Relaxed point defects in MnCoV5N7 (P3m1)

Each is one defect in a periodic cell, named by the atoms that it adds and removes. Nearby atoms may have rearranged, and its site needn't be the most stable one. Unless it was free, the lattice is the bulk crystal's, which may come from another functional.

One N vacancy (Co9Mn9N62V45, net moment 4.4 μB), relaxed in r2SCAN:
125
Lattice="-8.2505 0 0 12.3757 -7.1451 0 -24.7515 14.2903 18.181" pbc="T T T"
N 2.785 -6.352 0.168
N 8.215 -6.352 0.168
N 1.375 -3.97 0.178
N 4.143 -4 0.168
N 6.857 -4 0.168
N -5.518 -1.557 0.168
N -2.75 -1.588 0.177
N 0.017 -1.557 0.168
Mn 2.751 -4.764 1.255
Mn 5.5 -4.773 1.278
Mn 8.249 -4.764 1.255
Mn -1.374 -2.382 1.266
Mn 1.375 -2.38 1.255
Mn 4.125 -2.382 1.266
Mn -8.242 0.005 1.278
Mn -5.508 0.005 1.278
Mn -2.75 0.001 1.266
N -2.75 -3.154 2.601
N -0.001 -3.175 2.577
N 2.751 -3.175 2.577
N -4.106 -0.805 2.601
N -1.394 -0.805 2.601
N 1.375 -0.797 2.579
N -8.253 1.589 2.579
N -5.498 1.589 2.579
N -2.75 1.587 2.577
V -4.125 -2.381 3.862
V -1.376 -2.381 3.862
V 1.375 -2.378 3.856
V -5.499 -0.001 3.86
V -2.75 -0.001 3.862
V -0.001 -0.001 3.86
V -9.623 2.38 3.856
V -6.875 2.383 3.86
V -4.128 2.38 3.856
N -4.125 -0.794 5.181
N -1.375 -0.794 5.181
N 1.375 -0.795 5.177
N -11.001 1.589 5.179
N -8.251 1.588 5.177
N -5.5 1.588 5.177
N -12.375 3.969 5.179
N -9.627 3.969 5.179
N -6.875 3.969 5.181
V -8.25 0 6.489
V -5.501 0 6.489
V -2.75 0 6.49
V -12.375 2.382 6.487
V -9.626 2.382 6.487
V -6.875 2.381 6.489
V -13.75 4.763 6.49
V -11.001 4.762 6.487
V -8.251 4.763 6.49
N -4.125 -0.794 7.802
N -1.375 -0.794 7.802
N 1.375 -0.794 7.801
N -11.001 1.588 7.802
N -8.251 1.588 7.801
N -5.5 1.588 7.801
N -12.375 3.969 7.802
N -9.626 3.969 7.802
N -6.875 3.969 7.802
V -9.626 2.382 9.118
V -6.875 2.382 9.118
V -4.125 2.382 9.118
V -13.751 4.763 9.118
V -11.001 4.763 9.118
V -8.251 4.763 9.118
V -17.876 7.145 9.118
V -15.126 7.145 9.118
V -12.376 7.145 9.118
N -8.25 1.588 10.426
N -5.5 1.588 10.426
N -2.75 1.588 10.426
N -12.376 3.969 10.426
N -9.626 3.969 10.426
N -6.875 3.97 10.426
N -16.501 6.351 10.426
N -13.751 6.351 10.426
N -11.001 6.351 10.426
V -9.625 2.382 11.747
V -6.875 2.382 11.747
V -4.126 2.382 11.747
V -13.751 4.764 11.748
V -11.001 4.764 11.747
V -8.25 4.764 11.748
V -17.876 7.145 11.747
V -15.126 7.145 11.748
V -12.376 7.145 11.747
N -12.376 3.969 13.037
N -9.626 3.969 13.037
N -6.875 3.969 13.038
N -16.501 6.351 13.038
N -13.751 6.351 13.038
N -11.001 6.352 13.037
N -20.626 8.733 13.037
N -17.876 8.733 13.037
N -15.126 8.733 13.037
V -13.748 4.762 14.396
V -11.001 4.765 14.392
V -8.253 4.762 14.396
V -20.625 7.146 14.394
V -17.877 7.146 14.394
V -15.126 7.148 14.396
V -22 9.526 14.392
V -19.251 9.526 14.394
V -16.502 9.526 14.392
N -19.251 6.362 15.594
N -16.501 6.351 15.587
N -13.75 6.351 15.587
N -23.376 8.735 15.583
N -20.617 8.727 15.594
N -17.885 8.727 15.594
N -24.75 11.114 15.583
N -22.003 11.114 15.583
N -19.251 11.114 15.587
Co -15.126 7.135 16.937
Co -20.61 7.154 16.935
Co -17.892 7.154 16.935
Co -24.75 9.527 16.925
Co -22.002 9.527 16.925
Co -19.251 9.508 16.935
Co -28.868 11.914 16.937
Co -26.135 11.914 16.937
Co -23.376 11.907 16.925
